Relaxed structures: P4/nmm ZrSiS(001) on Pnna GeAsSe(001)

9 cells of ZrSiS(001) on 2 of GeAsSe(001), with [010] along [100]; the film is strained by −4.2% and −4.2% in the plane and +4.7% along its normal. The learned potential PET-MAD placed the film on the substrate, for up to three pairs of terminations. DFT then relaxed up to 6 Å on each side of the interface, with the rest of the substrate held and the rest of the film rigid, and the same atoms of each slab alone.

The interface (32 As, 32 Ge, 36 S, 32 Se, 36 Si and 36 Zr atoms), relaxed in r2SCAN+rVV10:
204
Lattice="10.1823 0 0 0 10.1889 0 0 0 53.76" pbc="T T F"
Se 4.739 1.583 7.223
Se 9.83 1.583 7.223
Se 2.9 8.609 7.221
Se 7.992 8.609 7.221
As 2.148 4.232 7.499
As 7.239 4.232 7.499
As 0.402 5.965 7.497
As 5.493 5.965 7.497
Ge 3.823 0 8.705
Ge 8.914 0 8.705
Ge 1.03 2.556 8.897
Ge 6.122 2.556 8.897
Ge 1.521 7.64 8.899
Ge 6.612 7.64 8.899
Ge 3.821 5.096 9.101
Ge 8.912 5.096 9.101
As 2.145 0.879 10.297
As 7.237 0.879 10.297
As 0.406 9.315 10.303
As 5.497 9.315 10.303
Se 4.718 3.491 10.577
Se 9.809 3.491 10.577
Se 2.925 6.698 10.576
Se 8.016 6.698 10.576
Se 2.181 3.502 13.2
Se 7.272 3.502 13.2
Se 0.365 6.687 13.2
Se 5.456 6.687 13.2
As 4.691 0.873 13.435
As 9.783 0.873 13.435
As 2.945 9.316 13.435
As 8.037 9.316 13.435
Ge 1.273 5.094 14.686
Ge 6.364 5.094 14.686
Ge 3.595 2.547 14.861
Ge 8.687 2.547 14.861
Ge 4.041 7.642 14.861
Ge 9.133 7.642 14.861
Ge 1.273 0 15.037
Ge 6.364 0 15.037
As 4.691 4.222 16.288
As 9.783 4.222 16.288
As 2.945 5.967 16.288
As 8.037 5.967 16.288
Se 2.181 1.592 16.523
Se 7.272 1.592 16.523
Se 0.365 8.597 16.523
Se 5.456 8.597 16.523
Se 4.726 1.592 19.121
Se 9.818 1.592 19.121
Se 2.91 8.597 19.121
Se 8.002 8.597 19.121
As 2.146 4.222 19.356
As 7.237 4.222 19.356
As 0.4 5.967 19.356
As 5.491 5.967 19.356
Ge 3.818 0 20.607
Ge 8.909 0 20.607
Ge 1.05 2.547 20.783
Ge 6.141 2.547 20.783
Ge 1.496 7.642 20.783
Ge 6.587 7.642 20.783
Ge 3.818 5.094 20.958
Ge 8.909 5.094 20.958
As 2.146 0.873 22.209
As 7.237 0.873 22.209
As 0.4 9.316 22.209
As 5.491 9.316 22.209
Se 4.726 3.502 22.444
Se 9.818 3.502 22.444
Se 2.91 6.687 22.444
Se 8.002 6.687 22.444
Se 2.192 3.453 25.04
Se 0.328 6.678 25.033
Se 7.238 3.448 25.094
Se 5.467 6.683 25.086
As 9.753 0.824 25.338
As 2.952 9.317 25.334
As 4.705 0.858 25.378
As 8.002 9.282 25.375
Ge 1.258 5.067 26.477
Ge 6.35 5.068 26.562
Ge 8.671 2.515 26.749
Ge 4.032 7.618 26.736
Ge 9.131 7.591 26.747
Ge 3.57 2.542 26.756
Ge 1.261 10.161 26.93
Ge 6.353 10.16 27.003
As 9.807 4.2 28.116
As 2.892 5.941 28.11
As 4.658 4.23 28.164
As 8.041 5.91 28.161
Se 2.143 1.587 28.408
Se 0.378 8.54 28.401
Se 5.399 8.555 28.45
Se 7.303 1.572 28.458
S 2.946 3.325 31.589
S 6.343 3.323 31.603
S 9.732 3.316 31.611
S 2.95 6.722 31.613
S 6.338 6.715 31.601
S 9.736 6.714 31.587
S 2.947 10.108 31.606
S 6.341 10.114 31.608
S 9.734 10.119 31.608
Zr 1.249 1.621 32.645
Zr 4.642 1.623 32.642
Zr 8.039 1.623 32.647
Zr 1.25 5.019 32.642
Zr 4.645 5.02 32.646
Zr 8.037 5.018 32.645
Zr 1.25 8.417 32.645
Zr 4.643 8.415 32.647
Zr 8.039 8.415 32.642
Si 2.947 1.622 34.851
Si 6.34 1.623 34.852
Si 9.735 1.622 34.853
Si 1.25 3.321 34.85
Si 4.644 3.321 34.851
Si 8.038 3.321 34.853
Si 2.946 5.019 34.851
Si 6.341 5.019 34.853
Si 9.735 5.019 34.851
Si 1.25 6.717 34.851
Si 4.644 6.717 34.853
Si 8.038 6.717 34.851
Si 2.946 8.415 34.853
Si 6.341 8.415 34.852
Si 9.735 8.415 34.851
Si 1.25 10.113 34.852
Si 4.644 10.113 34.852
Si 8.038 10.113 34.852
Zr 2.947 3.321 37.066
Zr 6.341 3.321 37.066
Zr 9.735 3.321 37.066
Zr 2.947 6.717 37.066
Zr 6.341 6.717 37.066
Zr 9.735 6.717 37.066
Zr 2.947 10.113 37.066
Zr 6.341 10.113 37.066
Zr 9.735 10.113 37.066
S 1.249 1.623 38.038
S 4.643 1.623 38.038
S 8.037 1.623 38.038
S 1.249 5.02 38.038
S 4.643 5.02 38.038
S 8.037 5.02 38.038
S 1.249 8.416 38.038
S 4.643 8.416 38.038
S 8.037 8.416 38.038
S 2.948 3.32 40.166
S 6.342 3.32 40.166
S 9.736 3.32 40.166
S 2.948 6.717 40.166
S 6.342 6.717 40.166
S 9.736 6.717 40.166
S 2.948 10.113 40.166
S 6.342 10.113 40.166
S 9.736 10.113 40.166
Zr 1.251 1.622 41.14
Zr 4.645 1.622 41.14
Zr 8.039 1.622 41.14
Zr 1.251 5.018 41.14
Zr 4.645 5.018 41.14
Zr 8.039 5.018 41.14
Zr 1.251 8.414 41.14
Zr 4.645 8.414 41.14
Zr 8.039 8.414 41.14
Si 2.946 1.625 43.334
Si 6.34 1.625 43.334
Si 9.734 1.625 43.334
Si 1.246 3.321 43.333
Si 4.641 3.321 43.333
Si 8.035 3.321 43.333
Si 2.946 5.021 43.334
Si 6.34 5.021 43.334
Si 9.734 5.021 43.334
Si 1.246 6.717 43.333
Si 4.641 6.717 43.333
Si 8.035 6.717 43.333
Si 2.946 8.417 43.334
Si 6.34 8.417 43.334
Si 9.734 8.417 43.334
Si 1.246 10.113 43.333
Si 4.641 10.113 43.333
Si 8.035 10.113 43.333
Zr 2.943 3.324 45.528
Zr 6.337 3.324 45.528
Zr 9.732 3.324 45.528
Zr 2.943 6.72 45.528
Zr 6.337 6.72 45.528
Zr 9.732 6.72 45.528
Zr 2.943 10.116 45.528
Zr 6.337 10.116 45.528
Zr 9.732 10.116 45.528
S 1.246 1.625 46.562
S 4.64 1.625 46.562
S 8.034 1.625 46.562
S 1.246 5.021 46.562
S 4.64 5.021 46.562
S 8.034 5.021 46.562
S 1.246 8.418 46.562
S 4.64 8.418 46.562
S 8.034 8.418 46.562

The strained slab of P4/nmm ZrSiS(001) alone (36 S, 36 Si and 36 Zr atoms), relaxed in r2SCAN+rVV10:
108
Lattice="10.1823 0 0 0 10.1889 0 0 0 28" pbc="T T F"
S 2.947 3.318 6.504
S 6.341 3.318 6.504
S 9.736 3.318 6.504
S 2.948 6.714 6.504
S 6.341 6.715 6.504
S 9.736 6.715 6.504
S 2.948 10.111 6.504
S 6.341 10.111 6.504
S 9.736 10.111 6.504
Zr 1.25 1.62 7.549
Zr 4.644 1.62 7.549
Zr 8.039 1.62 7.549
Zr 1.25 5.016 7.549
Zr 4.644 5.016 7.549
Zr 8.039 5.016 7.549
Zr 1.25 8.413 7.549
Zr 4.644 8.413 7.549
Zr 8.039 8.413 7.549
Si 2.947 1.621 9.754
Si 6.341 1.621 9.754
Si 9.736 1.621 9.754
Si 1.25 3.318 9.754
Si 4.644 3.319 9.754
Si 8.038 3.319 9.754
Si 2.947 5.017 9.754
Si 6.341 5.017 9.754
Si 9.735 5.017 9.754
Si 1.25 6.715 9.754
Si 4.644 6.715 9.754
Si 8.038 6.715 9.754
Si 2.947 8.413 9.754
Si 6.341 8.413 9.754
Si 9.736 8.413 9.754
Si 1.25 10.111 9.754
Si 4.644 10.111 9.754
Si 8.038 10.111 9.754
Zr 2.947 3.319 11.964
Zr 6.341 3.319 11.964
Zr 9.735 3.319 11.964
Zr 2.947 6.715 11.964
Zr 6.341 6.715 11.964
Zr 9.735 6.715 11.964
Zr 2.947 10.112 11.964
Zr 6.341 10.112 11.964
Zr 9.735 10.112 11.964
S 1.25 1.622 12.935
S 4.644 1.622 12.935
S 8.038 1.622 12.935
S 1.25 5.018 12.935
S 4.644 5.018 12.935
S 8.038 5.018 12.935
S 1.25 8.414 12.935
S 4.644 8.414 12.935
S 8.038 8.414 12.935
S 2.948 3.319 15.064
S 6.342 3.319 15.064
S 9.736 3.319 15.064
S 2.948 6.715 15.064
S 6.342 6.715 15.064
S 9.736 6.715 15.064
S 2.948 10.111 15.064
S 6.342 10.111 15.064
S 9.736 10.111 15.064
Zr 1.252 1.62 16.038
Zr 4.646 1.62 16.038
Zr 8.04 1.62 16.038
Zr 1.252 5.016 16.038
Zr 4.646 5.016 16.038
Zr 8.04 5.016 16.038
Zr 1.252 8.413 16.038
Zr 4.646 8.413 16.038
Zr 8.04 8.413 16.038
Si 2.946 1.623 18.232
Si 6.34 1.623 18.232
Si 9.735 1.623 18.232
Si 1.247 3.319 18.23
Si 4.641 3.319 18.23
Si 8.035 3.319 18.23
Si 2.946 5.019 18.232
Si 6.34 5.019 18.232
Si 9.735 5.019 18.232
Si 1.247 6.715 18.23
Si 4.641 6.715 18.23
Si 8.035 6.715 18.23
Si 2.946 8.416 18.232
Si 6.34 8.416 18.232
Si 9.735 8.416 18.232
Si 1.247 10.111 18.23
Si 4.641 10.111 18.23
Si 8.035 10.111 18.23
Zr 2.944 3.322 20.425
Zr 6.338 3.322 20.425
Zr 9.732 3.322 20.425
Zr 2.944 6.718 20.425
Zr 6.338 6.718 20.425
Zr 9.732 6.718 20.425
Zr 2.944 10.115 20.425
Zr 6.338 10.115 20.425
Zr 9.732 10.115 20.425
S 1.246 1.623 21.46
S 4.64 1.623 21.46
S 8.034 1.623 21.46
S 1.246 5.02 21.46
S 4.64 5.02 21.46
S 8.034 5.02 21.46
S 1.246 8.416 21.46
S 4.64 8.416 21.46
S 8.034 8.416 21.46
